Relaxed crystal structures

CoHfO3 (P63cm), relaxed in r2SCAN+U:
{"group": "P6_3cm", "cell": {"a": 5.791, "c": 11.914}, "sites": [["Hf", "2a", 0, 0, 0.278], ["Hf", "4b", "1/3", "2/3", 0.2149], ["Co", "6c", 0.3397, 0, -0.011], ["O", "6c", 0.2933, 0, 0.1726], ["O", "6c", 0.6278, 0, 0.3171], ["O", "2a", 0, 0, 0.4535], ["O", "4b", "1/3", "2/3", 0.0378]]}

CoHfO3 (Pnma), relaxed in r2SCAN+U:
{"group": "Pnma", "cell": {"a": 11.885, "b": 3.34, "c": 5.787}, "sites": [["Hf", "4c", 0.0336, 0.25, 0.2432], ["Co", "4c", 0.2377, 0.25, 0.6126], ["O", "4c", 0.2099, 0.25, 0.2721], ["O", "4c", 0.0624, 0.25, 0.6162], ["O", "4c", 0.4185, 0.25, 0.5389]]}

CaCoO2 (P63mc), relaxed in r2SCAN+U:
{"group": "P6_3mc", "cell": {"a": 3.367, "c": 10.706}, "sites": [["Co", "2a", 0, 0, 0.047], ["O", "2a", 0, 0, 0.2216], ["O", "2b", "1/3", "2/3", -0.0295], ["Ca", "2b", "1/3", "2/3", 0.3183]]}

MgCoO2 (P3m1), relaxed in r2SCAN+U:
{"group": "P3m1", "cell": {"a": 3.276, "c": 5.114}, "sites": [["Co", "1b", "1/3", "2/3", 0], ["O", "1b", "1/3", "2/3", 0.3918], ["Mg", "1c", "2/3", "1/3", 0.4949], ["O", "1c", "2/3", "1/3", 0.883]]}

CoSnO3 (P63mc), relaxed in r2SCAN+U:
{"group": "P6_3mc", "cell": {"a": 3.406, "c": 11.67}, "sites": [["Co", "2b", "1/3", "2/3", 0], ["Sn", "2a", 0, 0, 0.2319], ["O", "2a", 0, 0, 0.0366], ["O", "2b", "1/3", "2/3", 0.1802], ["O", "2b", "1/3", "2/3", 0.8236]]}

CoHfO3 (P63mc), relaxed in r2SCAN+U:
{"group": "P6_3mc", "cell": {"a": 3.445, "c": 11.457}, "sites": [["Co", "2b", "1/3", "2/3", 0], ["Hf", "2a", 0, 0, 0.2315], ["O", "2a", 0, 0, 0.0437], ["O", "2b", "1/3", "2/3", 0.1855], ["O", "2b", "1/3", "2/3", 0.8254]]}

BaCo2O3 (Cmc21), relaxed in r2SCAN+U:
{"group": "Cmc2_1", "cell": {"a": 10.619, "b": 6.062, "c": 5.591}, "sites": [["Ba", "4a", 0, 0.7108, 0.25], ["Co", "8b", 0.1781, 0.1722, 0.2637], ["O", "8b", 0.2118, 0.1127, 0.606], ["O", "4a", 0, 0.2715, 0.2432]]}

Zn3CoO4 (P3m1), relaxed in HSE06:
{"group": "P3m1", "cell": {"a": 3.25, "c": 10.449}, "sites": [["Co", "1b", "1/3", "2/3", 0], ["O", "1b", "1/3", "2/3", 0.1911], ["Zn", "1c", "2/3", "1/3", 0.2506], ["O", "1c", "2/3", "1/3", 0.441], ["Zn", "1b", "1/3", "2/3", 0.5004], ["O", "1b", "1/3", "2/3", 0.6907], ["Zn", "1c", "2/3", "1/3", 0.7503], ["O", "1c", "2/3", "1/3", 0.9404]]}

ZnCoO2 (P-4m2), relaxed in r2SCAN+U:
{"group": "P-4m2", "cell": {"a": 3.218, "c": 4.58}, "sites": [["Co", "1a", 0, 0, 0], ["Zn", "1c", 0.5, 0.5, 0.5], ["O", "2g", 0, 0.5, 0.252]]}
